Relaxed surfaces of Tb2Pd2Pb (P4/mbm)

Miller indices refer to the conventional cell with roughly a = 7.8 Å, c = 3.7 Å. A slab's termination, or an adsorbate's site, needn't be the most stable one. Unless it was free, the lattice is the bulk crystal's, which may come from another functional.

A (201) slab (6 Pb, 12 Pd and 12 Tb atoms), relaxed in RPBE:
30
Lattice="7.9833 0 0 0 10.9232 0 0 0 22.1879" pbc="T T F"
Pd 6.861 1.561 7.899
Pd 5.114 7.023 7.899
Tb 5.342 4.013 8.127
Tb 6.633 9.475 8.127
Pb 3.971 0.799 8.265
Pb 0.021 6.261 8.265
Pd 1.062 0.113 8.932
Tb 1.39 3.072 8.883
Pd 2.929 5.575 8.932
Tb 2.602 8.534 8.883
Pd 7.028 4.169 10.347
Pd 4.947 9.63 10.347
Tb 6.619 1.158 10.708
Tb 5.355 6.62 10.708
Pb 3.992 3.444 11.094
Pb 0 8.905 11.094
Tb 2.628 0.267 11.48
Tb 1.364 5.729 11.48
Pd 0.955 2.718 11.841
Pd 3.036 8.18 11.841
Pd 5.054 1.313 13.256
Tb 6.593 3.815 13.305
Pd 6.921 6.774 13.256
Tb 5.381 9.277 13.305
Pb 7.963 0.626 13.923
Pb 4.012 6.088 13.923
Tb 2.641 2.874 14.061
Tb 1.351 8.336 14.061
Pd 1.122 5.326 14.289
Pd 2.869 10.788 14.289

A (201) slab with C added as an adsorbate (1 C, 6 Pb, 12 Pd and 12 Tb atoms), relaxed in RPBE with the first 16 atoms held:
31
Lattice="7.9833 0 0 0 10.9232 0 0 0 22.1879" pbc="T T F"
Pd 6.861 1.561 6.649
Pd 5.114 7.023 6.649
Tb 5.342 4.013 6.877
Tb 6.633 9.475 6.877
Pb 3.971 0.799 7.015
Pb 0.021 6.261 7.015
Tb 1.39 3.072 7.633
Tb 2.602 8.534 7.633
Pd 1.062 0.113 7.682
Pd 2.929 5.575 7.682
Pd 7.028 4.169 9.097
Pd 4.947 9.63 9.097
Tb 6.619 1.158 9.458
Tb 5.355 6.62 9.458
Pb 3.992 3.444 9.844
Pb 0 8.905 9.844
Tb 2.602 0.314 10.217
Tb 1.357 5.741 10.207
Pd 3.011 8.216 10.583
Pd 0.968 2.747 10.664
Pd 5.119 1.194 11.985
Pd 6.928 6.814 12
Tb 6.519 3.821 12.106
Tb 5.363 9.246 12.051
Pb 3.947 6.134 12.715
Tb 1.349 8.283 12.838
C 0.637 3.067 12.854
Pb 7.959 0.77 12.967
Tb 2.884 2.839 13.027
Pd 1.105 5.227 12.962
Pd 2.877 10.715 12.998

A (201) slab with C added as an adsorbate (1 C, 6 Pb, 12 Pd and 12 Tb atoms), relaxed in RPBE with the first 16 atoms held:
31
Lattice="7.9833 0 0 0 10.9232 0 0 0 22.1879" pbc="T T F"
Pd 6.861 1.561 6.649
Pd 5.114 7.023 6.649
Tb 5.342 4.013 6.877
Tb 6.633 9.475 6.877
Pb 3.971 0.799 7.015
Pb 0.021 6.261 7.015
Tb 1.39 3.072 7.633
Tb 2.602 8.534 7.633
Pd 1.062 0.113 7.682
Pd 2.929 5.575 7.682
Pd 7.028 4.169 9.097
Pd 4.947 9.63 9.097
Tb 6.619 1.158 9.458
Tb 5.355 6.62 9.458
Pb 3.992 3.444 9.844
Pb 0 8.905 9.844
Tb 2.623 0.299 10.189
Tb 1.387 5.75 10.243
Pd 3.005 8.153 10.451
Pd 0.927 2.751 10.707
Pd 6.984 6.812 11.948
Pd 4.655 1.283 12.105
Tb 6.577 3.927 12.085
Tb 5.347 9.235 12.099
C 3.352 10.34 12.441
Pb 4.141 6.285 12.787
Tb 1.643 8.718 12.817
Pd 1.949 0.824 12.936
Tb 2.774 3.405 12.878
Pb 7.284 0.768 13
Pd 1.205 5.672 13.088

A (201) slab with CH3 added as an adsorbate (1 C, 3 H, 6 Pb, 12 Pd and 12 Tb atoms), relaxed in RPBE with the first 16 atoms held:
34
Lattice="7.9833 0 0 0 10.9232 0 0 0 22.1879" pbc="T T F"
Pd 6.861 1.561 6.649
Pd 5.114 7.023 6.649
Tb 5.342 4.013 6.877
Tb 6.633 9.475 6.877
Pb 3.971 0.799 7.015
Pb 0.021 6.261 7.015
Tb 1.39 3.072 7.633
Tb 2.602 8.534 7.633
Pd 1.062 0.113 7.682
Pd 2.929 5.575 7.682
Pd 7.028 4.169 9.097
Pd 4.947 9.63 9.097
Tb 6.619 1.158 9.458
Tb 5.355 6.62 9.458
Pb 3.992 3.444 9.844
Pb 0 8.905 9.844
Tb 2.611 0.302 10.206
Tb 1.347 5.699 10.235
Pd 2.992 8.196 10.554
Pd 0.942 2.745 10.673
Pd 5.078 1.161 11.905
Pd 6.9 6.707 12.003
Tb 5.366 9.213 12.036
Tb 6.454 3.774 12.234
Pb 0.014 0.572 12.634
Pb 3.944 6.179 12.568
Tb 1.318 8.261 12.808
Tb 2.885 2.871 12.913
Pd 1.104 5.206 12.996
Pd 2.843 10.709 12.975
C 4.912 3.23 14.401
H 4.749 2.214 14.818
H 5.909 3.517 14.796
H 4.229 3.926 14.937

A (201) slab with CH3 added as an adsorbate (1 C, 3 H, 6 Pb, 12 Pd and 12 Tb atoms), relaxed in RPBE with the first 16 atoms held:
34
Lattice="7.9833 0 0 0 10.9232 0 0 0 22.1879" pbc="T T F"
Pd 6.861 1.561 6.649
Pd 5.114 7.023 6.649
Tb 5.342 4.013 6.877
Tb 6.633 9.475 6.877
Pb 3.971 0.799 7.015
Pb 0.021 6.261 7.015
Tb 1.39 3.072 7.633
Tb 2.602 8.534 7.633
Pd 1.062 0.113 7.682
Pd 2.929 5.575 7.682
Pd 7.028 4.169 9.097
Pd 4.947 9.63 9.097
Tb 6.619 1.158 9.458
Tb 5.355 6.62 9.458
Pb 3.992 3.444 9.844
Pb 0 8.905 9.844
Tb 2.636 0.275 10.217
Tb 1.373 5.711 10.248
Pd 0.944 2.705 10.591
Pd 3.026 8.181 10.573
Pd 6.975 6.74 11.945
Pd 5.071 1.288 12.008
Tb 6.608 3.807 12.094
Tb 5.36 9.251 12.055
Pb 7.968 0.525 12.615
Pb 4.06 6.08 12.61
Tb 1.361 8.238 12.82
Tb 2.609 2.893 12.892
Pd 2.868 10.749 12.997
Pd 0.929 5.177 13.215
C 1.566 3.885 14.968
H 1.254 2.821 15.076
H 2.641 3.953 15.254
H 1.025 4.415 15.764
